Relaxed structures: CaTc on amorphous HfO2

The learned potential PET-MAD made the oxide and the electrode by melting and quenching. DFT then relaxed the atoms toward forces of 0.1 eV/Å.

A periodic stack of oxide and electrode (Ca21Hf42O84Tc21), relaxed in r2SCAN:
168
Lattice="10.5 0 0 0 10.5 0 0 0 25.1918" pbc="T T T"
Hf 3.915 5.599 0.116
O 8.898 2.965 0.246
Hf 5.436 0.093 0.377
O 1.252 2.104 0.927
O 6.935 9.132 0.869
Hf 6.895 6.988 0.957
O 0.196 7.747 1.147
O 9.001 0.627 1.49
O 5.537 5.59 1.512
O 3.363 4.164 1.617
O 0.628 4.591 1.561
O 3.15 6.786 1.672
O 1.864 9.895 1.791
O 4.613 9.439 1.9
Hf 10.383 9.636 1.965
O 5.98 1.095 2.159
O 8.569 6.422 2.158
Hf 0.029 6.207 2.492
Hf 1.889 3.161 2.577
Hf 3.058 8.611 2.809
O 6.5 7.566 2.879
Hf 6.662 9.577 2.983
Hf 8.984 1.84 3.108
Hf 4.225 5.409 3.051
O 8.841 8.867 3.143
O 1.197 7.548 3.56
O 2.91 1.733 3.658
O 0.119 2.963 3.666
O 5.259 3.755 3.725
O 10.382 0.372 3.781
Hf 4.919 1.712 3.759
O 2.466 4.691 4.007
O 7.775 0.619 4.112
O 7.991 3.296 4.145
O 4.168 7.195 4.117
O 9.665 5.576 4.247
Hf 8.095 7.039 4.159
O 5.175 10.287 4.36
O 2.396 9.525 4.626
O 7.178 8.793 4.99
O 6.603 6.037 5.167
Hf 9.056 9.822 5.185
Hf 1.611 1.016 5.406
Hf 9.706 3.853 5.415
Hf 6.471 3.952 5.428
O 9.65 7.873 5.41
Hf 1.245 8.12 5.496
O 5.694 2.005 5.711
Hf 4.823 6.947 5.985
Hf 2.527 4.71 6.081
O 10.4 1.992 6.188
O 2.529 2.684 6.198
O 0.417 9.873 6.222
Hf 6.072 10.294 6.2
O 4.634 4.846 6.264
O 2.682 6.847 6.283
O 8.098 4.042 6.639
O 0.599 4.724 6.554
O 5.28 8.591 6.915
O 7.997 10.357 6.909
Ca 4.314 2.524 7.822
Ca 9.991 0.195 8.129
Ca 0.861 3.016 8.131
Ca 7.803 4.164 8.89
Ca 3.124 10.178 9.26
Ca 7.049 10.017 9.467
Ca 2.376 5.063 10.177
Tc 5.958 2.034 10.749
Tc 5.348 4.301 10.737
Tc 1.103 1.728 10.817
Tc 8.621 1.747 10.795
Ca 9.174 7.153 11.009
Tc 10.097 10.316 11.008
Ca 5.404 7.069 11.131
Tc 3.438 2.204 11.156
Tc 10.038 3.752 11.225
Tc 7.561 4.213 11.96
Ca 1.775 8.108 12.113
Ca 4.551 10.365 12.831
Tc 7.99 0.926 12.92
Tc 4.024 4.939 12.877
Tc 5.759 2.85 12.985
Tc 1.526 0.738 13.057
Tc 1.588 4.419 13.235
Tc 9.473 5.278 13.247
Tc 9.937 9.743 13.33
Tc 10.467 2.537 13.428
Tc 3.085 2.496 13.58
Ca 7.18 8.612 13.893
Tc 8.183 2.93 14.149
Tc 3.995 6.92 14.095
Tc 9.873 7.405 14.265
Tc 1.63 6.398 14.427
Ca 6.65 5.364 14.89
Ca 1.561 8.876 15.653
Ca 5.74 1.694 15.76
Ca 9.263 0.864 16.017
Ca 3.362 4.646 16.128
Ca 2.09 1.536 16.2
Ca 10.231 4.654 16.227
Ca 4.848 7.932 17.188
Ca 8.539 8.216 17.401
O 5.762 1.407 18.056
O 8.633 0.004 18.295
O 6.459 8.854 18.544
Hf 4.506 2.818 18.716
O 0.198 4.974 18.654
O 3.181 4.486 19.044
O 7.973 6.617 18.963
Hf 1.413 3.389 19.067
O 5.028 6.788 19.131
Hf 6.811 0.205 19.213
Hf 10.41 0.078 19.266
O 2.978 1.886 19.591
O 10.483 2.033 19.683
O 1.804 9.931 19.826
O 5.672 4.099 19.933
Hf 9.474 5.81 19.96
O 10.095 8.433 19.983
Hf 6.602 7.573 20.172
Hf 4.203 5.559 20.452
O 7.483 1.535 20.613
O 5.188 0.287 20.71
O 8.854 4.037 20.651
Hf 1.501 8.143 20.812
O 2.433 6.37 20.932
Hf 3.24 0.371 20.962
O 7.313 9.405 21.011
Hf 7.014 3.389 21.177
O 1.226 3.539 21.254
O 9.917 0.282 21.352
O 8.175 6.966 21.537
O 0.082 6.232 21.622
O 3.242 8.929 21.611
Hf 10.053 2.367 21.713
O 5.231 7.054 21.716
Hf 9.157 8.889 22.005
O 3.673 4.367 22.113
Hf 6.658 0.516 22.411
O 5.654 2.373 22.493
Hf 1.645 5.108 22.494
O 0.713 8.706 22.495
O 2.752 1.216 22.725
O 7.239 4.649 22.71
O 8.223 2.215 22.887
O 10.067 4.074 23.069
Hf 8.954 5.888 23.196
Hf 4.245 8.107 23.214
O 8.229 10.11 23.342
Hf 3.905 2.842 23.445
O 5.347 9.836 23.542
O 0.269 1.722 23.759
O 2.779 6.654 23.772
O 9.308 7.78 23.778
O 2.29 3.939 24.207
O 0.418 5.856 24.293
Hf 7.133 3.55 24.384
Hf 0.859 7.891 24.423
O 2.606 9.168 24.382
Hf 9.002 0.946 24.648
O 5.135 3.969 24.637
Hf 1.922 0.552 24.73
O 6.826 1.362 24.72
O 5.254 7.095 24.699
O 7.851 5.497 24.921
Hf 0.321 3.655 24.959
O 0.071 9.982 25.038
O 3.82 1.302 25.074

A periodic stack of oxide and electrode (Ca21Hf42O84Tc21), relaxed in r2SCAN:
168
Lattice="10.5 0 0 0 10.5 0 0 0 24.0544" pbc="T T T"
Hf 2.752 0.407 0.065
Hf 7.776 0.499 0.3
O 0.715 1.202 0.294
Hf 5.24 3.247 0.277
O 9.807 7.366 0.26
O 6.459 9.562 0.405
O 4.489 1.323 0.649
O 7.064 2.353 0.619
Hf 2.634 7.471 0.922
O 9.312 9.723 0.868
O 1.282 5.73 0.958
O 3.793 9.122 1.224
O 6.174 4.479 1.736
O 9.618 3.488 1.817
O 7.297 7.234 1.753
O 4.242 6.669 1.899
Hf 5.57 8.461 1.879
O 4.023 3.267 1.976
O 2.366 0.642 2.245
Hf 0.125 1.454 2.151
O 1.409 8.267 2.247
Hf 9.865 8.335 2.28
O 8.515 1.198 2.419
Hf 7.648 3.2 2.469
Hf 0.371 4.899 2.597
O 9.476 6.352 2.734
Hf 4.235 1.296 2.784
O 5.817 10.335 2.767
Hf 4.353 4.982 2.937
O 1.06 2.884 3.218
O 0.084 10.253 3.221
O 2.408 5.157 3.535
O 6.495 2.116 3.742
Hf 7.55 6.584 3.799
O 8.394 8.73 3.802
Hf 1.84 9.497 3.913
O 8.107 4.554 3.968
O 5.857 7.954 3.953
Hf 7.309 0.292 4.141
O 0.438 7.837 4.334
O 3.687 2.532 4.427
O 5.582 5.336 4.44
O 3.622 10.416 4.402
O 0.323 5.065 4.781
O 2.996 7.927 4.913
Hf 1.815 3.403 4.977
Hf 1.617 6.51 5.447
O 8.562 6.692 5.548
O 5.918 0.02 5.597
O 8.849 0.17 5.628
Hf 4.792 8.611 5.603
Hf 9.593 8.669 5.623
O 10.197 2.934 5.832
O 0.912 9.904 5.788
Hf 8.928 4.527 5.878
Hf 4.099 1.176 6.063
O 2.843 4.839 6.163
O 2.076 1.885 6.36
Hf 5.125 4.789 6.378
Hf 0.024 1.09 6.616
O 7.078 4.218 6.605
O 5.088 6.953 6.685
O 0.613 7.381 6.902
O 4.737 2.838 7.029
O 3.858 9.87 7.093
Ca 1.715 9.102 8.005
Ca 2.556 3.376 8.152
Ca 9.549 6.955 8.461
Ca 6.792 3.081 8.587
Ca 7.956 10.164 8.58
Ca 5.646 6.95 8.867
Ca 4.376 10.346 9.339
Tc 0.042 0.606 9.356
Ca 10.119 3.495 10.194
Tc 1.975 1.362 10.478
Tc 9.954 9.115 10.802
Ca 4.308 3.825 10.918
Tc 6.285 0.636 11.303
Ca 1.414 6.576 11.44
Tc 7.565 8.936 11.462
Tc 1.77 9.707 11.508
Ca 7.875 5.765 11.63
Tc 3.998 0.626 12.183
Ca 9.394 1.106 12.207
Tc 1.935 2.896 12.444
Ca 4.636 8.01 12.453
Tc 6.503 2.728 12.56
Tc 0.174 4.151 13.349
Tc 10.082 8.646 13.339
Tc 5.449 4.765 13.546
Tc 3.077 4.922 13.539
Tc 7.739 7.858 13.644
Tc 8.324 3.696 13.689
Tc 3.996 2.233 13.751
Tc 1.978 9.135 13.858
Tc 9.916 6.356 13.981
Ca 6.812 0.061 14.239
Tc 1.76 6.753 14.43
Tc 7.41 5.619 14.85
Tc 3.716 0.107 15.076
Ca 0.779 1.491 15.105
Ca 4.744 6.972 15.631
Ca 5.85 3.008 15.748
Ca 9.801 4.272 16.309
Ca 8.65 8.089 16.618
Ca 2.859 4.647 16.784
O 7.342 10.311 16.869
O 9.74 2.035 16.995
Ca 1.962 8.422 16.985
O 1.697 2.747 17.091
Hf 5.302 9.764 17.099
Hf 3.17 1.317 17.317
O 4.329 3.06 17.549
O 7.108 3.086 17.58
Hf 8.093 1.368 17.816
O 4.223 8.224 17.761
Hf 6.822 5.342 17.937
O 4.934 5.758 17.928
O 1.53 0.375 18.381
O 4.808 0.679 18.415
O 2.196 6.183 18.428
O 7.435 7.156 18.544
Hf 0.496 2.322 18.64
O 10.493 4.338 18.565
O 10.337 7.941 18.697
Hf 5.42 2.603 19.176
O 9.564 0.807 19.303
Hf 3.836 6.911 19.28
Hf 0.46 6.006 19.539
O 7.035 1.41 19.589
Hf 0.524 9.625 19.674
O 6.673 4.229 19.796
O 2.234 8.4 19.872
O 9.085 5.858 20.442
Hf 7.994 7.664 20.401
O 1.161 2.505 20.553
O 4.112 2.613 20.57
O 3.953 5.297 20.643
O 6.733 9.303 20.621
O 9.284 9.276 20.799
Hf 8.057 0.51 21.012
O 1.371 5.262 21.139
O 4.458 7.798 21.178
Hf 7.871 4.428 21.439
O 8.844 2.648 21.478
O 6.815 6.45 21.52
Hf 2.73 3.602 21.554
O 1.033 10.164 21.594
O 0.51 7.519 21.924
Hf 2.534 8.509 21.883
Hf 4.858 5.928 22.304
Hf 0.344 1.938 22.387
Hf 5.779 9.165 22.444
O 6.703 0.559 22.517
O 3.884 9.866 22.636
O 2.475 1.841 22.709
O 8.07 8.348 22.705
O 9.246 0.53 22.791
O 6.347 4.442 22.881
O 0.736 3.754 22.996
Hf 10.086 9.057 22.982
O 8.941 5.311 23.067
Hf 0.443 5.737 23.074
O 2.921 6.829 23.058
O 3.858 4.269 23.173
O 5.679 7.355 23.658
Hf 7.749 6.772 23.849
O 1.63 9.049 23.791

A periodic stack of oxide and electrode (Ca21Hf42O84Tc21), relaxed in r2SCAN:
168
Lattice="10.5 0 0 0 10.5 0 0 0 24.3657" pbc="T T T"
Hf 3.181 6.916 0.028
Hf 1.439 4.368 0.454
O 8.47 2.147 0.719
Hf 5.947 9.555 0.809
O 7.197 5.307 1.246
O 9.599 6.405 1.233
Hf 10.182 1.034 1.324
O 4.846 2.934 1.251
O 10.411 3.472 1.407
O 1.801 6.223 1.414
O 3.879 0.266 1.522
O 7.35 8.004 1.503
O 4.457 6.18 1.559
Hf 6.678 2.012 1.7
O 2.026 9.057 1.671
O 9.876 9.489 1.734
O 7.225 0.066 2.068
O 2.554 3.928 2.171
Hf 8.923 4.612 2.221
Hf 0.459 7.756 2.157
O 4.998 8.546 2.369
O 1.437 1.31 2.468
Hf 6.21 6.703 2.54
Hf 3.489 2.16 2.655
O 7.93 2.968 3.19
Hf 3.185 5.62 3.163
Hf 3.337 9.355 3.231
O 5.482 1.575 3.306
Hf 8.335 9.498 3.336
O 9.623 0.819 3.458
O 2.31 7.462 3.582
O 10.105 5.294 3.718
O 7.511 5.456 3.728
O 9.762 7.99 3.83
O 4.298 3.718 4.146
O 3.28 0.779 4.175
O 4.999 6.198 4.191
O 7.184 7.987 4.231
Hf 1.037 0.879 4.454
O 7.419 0.214 4.809
O 1.669 2.783 4.778
O 4.851 9.432 4.848
Hf 8.489 1.953 4.934
O 1.637 9.498 4.858
Hf 5.323 0.861 5.144
Hf 6.135 4.484 5.062
O 2.361 5.339 5.056
Hf 8.728 6.662 5.061
Hf 0.507 4.438 5.311
Hf 5.533 7.757 5.644
O 6.624 2.566 5.715
O 9.187 3.733 5.83
O 10.136 1.17 5.949
Hf 3.285 3.617 5.997
Hf 1.684 7.756 5.994
O 6.937 6.096 6.108
O 0.038 6.325 6.101
O 3.651 7.547 6.289
O 4.076 1.798 6.571
O 4.91 4.552 6.698
O 1.609 3.83 7.18
Ca 9.749 10.288 7.75
Tc 9.857 7.152 7.999
Ca 9.827 3.378 8.119
Ca 2.432 1.319 8.237
Ca 5.925 2.265 8.212
Ca 6.327 5.807 8.347
Ca 3.888 8.654 8.297
Tc 1.175 8.272 8.846
Ca 2.204 5.251 8.934
Ca 7.026 9.109 9.383
Tc 9.05 6.066 10.012
Tc 7.913 3.831 10.306
Tc 0.164 1.433 10.441
Tc 8.224 1.476 10.358
Tc 1.894 10.258 10.625
Tc 5.69 3.903 10.894
Tc 2.428 7.473 10.855
Tc 4.328 10.205 10.905
Tc 4.815 7.761 11.1
Tc 5.952 1.43 11.197
Tc 10.231 3.672 11.365
Tc 0.567 5.956 11.372
Ca 9.929 8.868 11.388
Ca 2.752 2.644 11.501
Tc 6.669 6.23 11.465
Tc 2.706 8.992 12.773
Ca 3.913 5.547 12.899
Tc 8.791 6.356 12.877
Ca 6.752 9.059 13.133
Ca 10.429 1.178 13.313
Ca 7.434 3.322 13.296
Tc 1.3 7.287 13.54
Tc 10.339 4.795 13.63
Ca 4.364 0.883 13.877
Tc 9.357 7.893 14.556
Ca 3.751 7.65 15.534
Tc 0.429 6.695 15.726
Ca 1.221 9.764 15.729
Ca 7.327 6.024 15.773
Ca 2.66 3.72 15.855
Ca 9.954 3.556 16.463
Ca 8.516 9.631 17.1
O 1.325 2.66 17.743
O 4.203 7.442 17.693
O 3.716 4.056 17.889
O 0.493 9.912 17.885
O 0.965 5.751 18.05
O 6.769 5.842 18.084
Hf 0.613 7.777 18.443
O 6.642 2.15 18.549
O 9.099 7.936 18.593
Hf 0.142 1.216 18.734
O 9.475 3.128 18.65
Hf 4.646 5.747 18.723
O 6.412 9.348 18.697
O 3.921 0.511 18.843
O 8.769 0.511 19.046
Hf 4.662 2.544 18.992
Hf 4.297 8.985 19.005
Hf 7.719 3.857 19.127
Hf 1.729 4.219 19.084
Hf 7.416 7.341 19.366
O 2.325 8.528 19.659
Hf 6.954 0.513 19.837
O 5.679 4.262 19.837
O 3.099 5.493 20
O 5.316 7.188 20.091
O 3.121 2.797 20.279
O 1.166 1.166 20.428
O 8.097 5.659 20.413
O 0.34 6.99 20.623
O 5.337 1.578 20.726
O 0.85 4.344 20.856
Hf 3.4 0.825 20.987
O 7.783 3.121 21.012
O 4.57 9.541 20.974
O 7.269 8.479 21.055
O 10.376 9.492 21.517
Hf 1.606 8.182 21.602
O 7.721 0.491 21.692
Hf 9.918 5.521 21.757
Hf 6.562 4.593 21.884
Hf 2.715 4.884 22.047
Hf 5.421 8.039 22.085
O 3.363 6.969 22.215
O 2.207 10.08 22.153
Hf 0.443 0.796 22.349
O 4.596 4.213 22.28
Hf 8.604 9.227 22.402
O 9.996 2.514 22.52
O 6.216 6.351 22.901
O 9.277 7.355 22.851
O 3.807 1.013 23.015
Hf 8.153 2.022 22.984
O 8.413 4.954 23.044
O 0.883 5.455 23.156
O 6.554 3.223 23.368
O 2.53 3.292 23.525
O 9.291 0.238 23.635
O 6.952 8.702 23.563
Hf 4.61 2.668 23.654
O 1.698 8.227 23.725
O 4.422 8.718 23.889
Hf 7.943 6.655 24.202
O 1.177 0.827 24.281
Hf 2.719 10.019 24.276
O 6.106 0.951 24.356

A periodic stack of oxide and electrode (Ca21Hf42O84Tc21), relaxed in r2SCAN:
168
Lattice="10.5 0 0 0 10.5 0 0 0 24.5846" pbc="T T T"
O 9.257 0.799 0.044
O 8.755 8.776 0.149
O 4.571 0.861 0.242
Hf 5.438 4.864 0.29
Hf 3.035 2.289 0.391
Hf 3.273 7.52 0.477
O 1.062 1.823 0.672
Hf 7.18 7.536 0.723
O 6.933 0.186 1.096
O 8.747 3.301 1.092
O 9.038 6.471 1.167
O 1.484 6.834 1.295
O 5.199 8.179 1.266
O 2.952 9.324 1.458
O 0.375 9.852 1.631
Hf 7.041 2.228 1.731
O 5.264 3.312 1.734
O 3.952 5.943 1.708
O 6.588 5.803 1.843
O 2.722 3.659 1.935
Hf 4.896 10.158 1.911
Hf 8.87 9.913 1.999
O 3.239 1.211 2.409
O 0.268 4.342 2.536
Hf 8.794 4.937 2.507
O 7.471 8.521 2.581
Hf 2.038 5.471 2.695
Hf 1.793 10.399 2.93
O 8.524 1.083 2.955
O 5.732 1.357 3.209
O 7.504 3.525 3.208
Hf 4.033 2.898 3.442
Hf 5.264 6.13 3.434
O 4.549 9.653 3.839
O 9.578 9.191 3.917
O 0.6 1.235 3.986
O 8.096 6.174 4.048
O 3.331 6.518 4.1
Hf 0.346 3.258 4.284
O 2.354 4.08 4.364
O 5.34 4.403 4.383
O 0.707 6.385 4.362
O 1.976 9.174 4.435
Hf 7.684 8.177 4.576
O 5.771 7.495 4.822
Hf 9.254 0.523 4.944
Hf 5.473 0.533 5.171
O 3.933 1.877 5.178
Hf 7.305 3.596 5.178
O 7.386 10.131 5.216
O 9.03 2.43 5.415
Hf 3.698 8.398 5.402
Hf 9.575 5.697 5.52
Hf 0.507 8.359 5.645
Hf 2.223 5.709 5.87
O 0.471 4.211 6.046
O 8.934 7.636 6.081
O 6.376 2.201 6.267
O 10.321 10.18 6.412
O 4.563 9.852 6.476
O 7.997 4.828 6.623
O 3.755 6.788 6.728
O 0.556 6.596 6.917
Ca 4.091 2.354 7.482
Ca 5.4 6.215 8.119
Ca 0.595 3.597 8.195
Ca 7.572 3.076 8.317
Ca 9.011 6.627 8.364
Ca 2.181 7.419 8.444
Ca 0.294 0.011 8.59
Tc 2.991 4.691 9.55
Tc 5.113 3.76 10.127
Tc 9.269 4.381 10.595
Tc 6.992 5.3 10.726
Tc 0.794 5.535 10.657
Ca 3.825 9.933 10.695
Ca 7.197 0.46 10.812
Tc 10.197 2.172 10.911
Tc 1.986 2.8 10.855
Tc 4.099 6.523 10.933
Ca 9.343 8.164 11.159
Tc 1.871 7.519 11.407
Tc 6.286 7.338 11.591
Tc 4.341 2.329 11.842
Tc 2.577 5.079 12.49
Tc 4.998 4.687 12.665
Ca 0.96 10.392 12.709
Tc 8.715 5.8 12.803
Tc 0.228 3.803 12.85
Ca 7.464 3.042 12.97
Tc 0.449 6.668 13.312
Tc 2.256 2.557 13.376
Tc 6.643 6.049 13.808
Ca 3.963 7.34 13.953
Ca 4.795 0.667 14.188
Ca 8.097 8.648 14.232
Tc 3.604 3.961 14.649
Tc 1.369 4.936 14.881
Ca 10.155 1.992 15.331
Ca 9.056 5.389 15.954
Ca 1.39 8.255 15.951
Ca 2.715 1.998 16.808
Ca 5.558 4.571 16.974
Tc 2.132 5.087 17.094
Ca 5.65 8.292 17.102
O 8.994 1.637 17.229
O 0.309 8.974 17.826
O 7.854 4.553 17.982
Hf 10.356 0.348 18.207
O 5.903 2.749 18.399
O 5.76 6.397 18.505
Hf 7.89 2.608 18.59
O 3.683 8.448 18.585
O 3.662 1.152 18.731
O 3.83 4.454 18.663
O 6.073 9.739 18.803
Hf 3.741 6.471 19.008
O 1.67 6.134 19.055
Hf 0.038 7.391 19.074
O 8.435 7.809 19.07
O 8.652 0.21 19.359
Hf 0.845 4.182 19.369
Hf 7.536 5.984 19.516
Hf 4.362 2.844 19.71
O 9.68 2.973 19.708
Hf 4.223 10.007 19.657
O 9.649 5.646 19.793
O 0.623 0.831 20.033
Hf 7.374 9.219 20.189
O 2.321 3.025 20.3
O 7.354 2.056 20.567
O 0.606 8.174 20.698
O 6.756 7.313 20.927
Hf 9.315 1.316 21.033
O 3.592 6.733 21.144
O 7.597 4.77 21.176
O 2.751 9.813 21.178
O 4.151 1.362 21.342
O 5.45 9.425 21.296
O 4.897 3.939 21.449
O 1.043 4.916 21.381
Hf 2.009 1.389 21.529
O 8.399 10.084 21.808
Hf 9.591 5.017 21.905
Hf 2.091 8.017 21.96
Hf 6.678 3.145 22.161
O 8.963 2.938 22.514
Hf 2.899 4.74 22.471
Hf 5.471 7.408 22.477
O 0.202 0.998 22.558
O 9.454 6.803 22.612
Hf 4.553 0.043 22.887
O 6.369 1.141 22.911
O 1.903 2.986 22.991
O 3.789 8.573 23.276
O 1.928 6.395 23.352
O 2.57 0.567 23.476
O 4.308 6.109 23.612
O 0.971 8.628 23.618
O 6.335 8.875 23.643
Hf 7.698 10.334 23.67
O 6.686 6.306 23.795
O 10.336 4.792 23.922
O 3.913 3.782 24.018
O 6.674 3.484 24.14
Hf 10.067 2.853 24.291
Hf 10.45 6.843 24.326
Hf 0.734 10.49 24.272

A periodic stack of oxide and electrode (Ca21Hf42O84Tc21), relaxed in r2SCAN:
168
Lattice="10.5 0 0 0 10.5 0 0 0 24.4244" pbc="T T T"
Hf 1.203 1.218 0.322
Hf 10.387 8.366 0.295
O 7.842 5.142 0.547
Hf 7.807 1.041 0.709
O 5.926 2.06 0.726
O 9.802 1.567 0.945
O 1.086 9.895 1.063
O 10.386 4.388 1.249
O 8.839 9.595 1.234
O 6.151 10.089 1.174
O 1.398 7.511 1.318
O 3.709 9.141 1.589
O 2.412 5.161 1.672
O 6.834 7.16 1.697
O 5.706 4.498 1.832
O 9.5 7.069 1.808
O 1.548 2.265 1.972
O 7.909 2.786 2.091
Hf 0.722 5.931 2.37
O 4.064 1.192 2.635
Hf 7.43 5.245 2.601
Hf 9.948 2.813 2.675
Hf 8.204 8.381 2.673
Hf 5.598 2.684 2.801
Hf 2.095 8.981 2.865
Hf 5.126 9.97 3.002
O 9.323 4.751 3.49
O 6.355 1.086 3.797
Hf 2.561 2.055 3.76
O 1.237 7.298 3.87
O 6.676 8.994 3.902
O 1.326 0.121 3.967
O 4.129 3.338 4
O 3.654 9.178 4.101
O 9.253 1.604 4.189
O 0.995 3.362 4.167
O 7.608 6.588 4.154
O 6.938 3.847 4.251
O 9.385 8.739 4.339
Hf 7.438 1.887 5.336
Hf 10.231 0.137 5.377
Hf 8.443 5.071 5.383
O 4.455 5.693 5.374
Hf 0.382 7.316 5.699
Hf 7.556 8.497 5.654
O 2.781 2.226 5.816
O 10.44 5.221 5.96
O 8.096 10.494 6.016
Hf 4.33 3.9 6.162
Hf 1.03 3.365 6.275
O 5.753 2.148 6.435
O 8.74 6.972 6.449
O 8.338 3.397 6.511
O 0.26 1.559 6.635
O 2.136 7.331 6.582
O 0.185 9.095 6.62
Hf 4.167 7 6.738
O 5.905 8.237 6.709
Ca 3.961 0.937 7.226
Tc 2.47 4.787 8.29
Ca 9.261 5.645 8.326
Ca 7.006 2.851 8.51
Ca 1.343 8.381 8.54
Tc 5.298 5.233 8.815
Ca 6.461 8.152 9.017
Tc 3.867 3.388 9.391
Tc 3.689 6.755 9.753
Ca 0.89 2.587 9.969
Tc 0.895 5.628 10.334
Tc 6.786 5.678 10.599
Ca 3.946 10.261 10.642
Ca 9.134 10.26 10.935
Tc 8.919 4.485 11.005
Tc 2.902 5.048 11.34
Tc 9.536 6.838 11.414
Tc 6.003 3.411 11.609
Tc 3.728 2.658 11.849
Tc 4.651 7.369 11.791
Ca 1.677 7.978 12.125
Tc 8.338 2.512 12.235
Tc 5.658 5.356 12.946
Ca 7.156 8.118 13.095
Ca 5.887 0.66 13.185
Tc 8.047 5.252 13.16
Ca 0.618 4.212 13.312
Ca 1.638 0.814 13.428
Tc 9.81 9.154 13.573
Tc 9.028 0.876 13.722
Tc 4.145 8.396 13.839
Tc 3.818 3.779 13.942
Tc 3.32 6.122 13.95
Tc 9.787 6.847 13.894
Ca 6.912 3.211 14.902
Ca 1.653 8.352 15.573
Ca 5.462 6.325 16.092
Ca 3.792 1.356 16.277
Ca 8.382 9.501 16.321
Ca 8.93 5.634 16.559
Ca 10.246 2.036 16.699
O 6.822 4.59 16.716
Ca 2.139 4.856 16.8
O 2.051 1.892 17.804
O 10.098 0.137 17.924
O 8.86 7.728 17.914
O 8.999 3.732 18.016
O 1.831 8.282 18.001
O 0.287 5.613 18.11
O 5.398 7.473 18.125
O 4.996 2.395 18.206
O 3.884 10.328 18.232
Hf 6.872 3.515 18.329
O 7.481 1.524 18.474
O 7.201 9.616 18.451
Hf 1.642 10.38 18.602
O 3.131 4.562 18.916
Hf 0.107 7.442 18.859
Hf 5.743 0.567 19.146
Hf 3.858 8.427 19.064
Hf 3.156 2.576 19.335
Hf 7.061 7.699 19.271
Hf 8.829 0.017 19.492
Hf 9.71 4.521 19.696
O 1.002 3.646 19.969
O 8.697 6.334 20.046
O 0.267 9.265 20.015
O 1.862 1.007 20.334
O 7.763 3.616 20.308
O 5.377 9.221 20.252
O 4.516 1.543 20.538
O 3.137 7.234 20.529
O 9.608 1.437 20.724
Hf 2.471 5.229 20.698
O 0.567 6.289 20.675
O 8.304 8.833 20.731
O 7.112 0.655 20.778
Hf 6.469 5.081 21.12
O 4.494 5.218 21.18
O 6.251 7.117 21.181
O 2.8 3.197 21.525
Hf 0.818 2.353 21.616
Hf 1.673 9.625 21.595
Hf 8.028 2.196 21.86
O 9.718 3.675 21.887
Hf 9.445 7.168 21.883
Hf 6.886 9.544 22.128
O 6.107 3.172 22.27
Hf 4.311 7.072 22.284
Hf 4.352 2.068 22.497
O 8.059 5.665 22.546
O 0.861 0.663 22.746
O 0.317 8.547 22.68
O 5.414 0.367 22.792
O 3.226 8.877 22.76
O 2.68 5.904 22.864
O 7.981 0.471 23.169
O 8.265 8.248 23.281
O 5.629 8.346 23.436
O 1.04 3.232 23.612
O 5.518 5.779 23.551
O 10.245 6.325 23.654
O 8.079 2.915 23.801
O 3.204 1.005 23.939
Hf 9.526 4.465 23.851
O 4.127 3.558 23.99
Hf 7.042 6.916 24.161
Hf 2.482 4.536 24.284
Hf 4.393 9.869 24.273
Hf 6.211 3.871 24.353
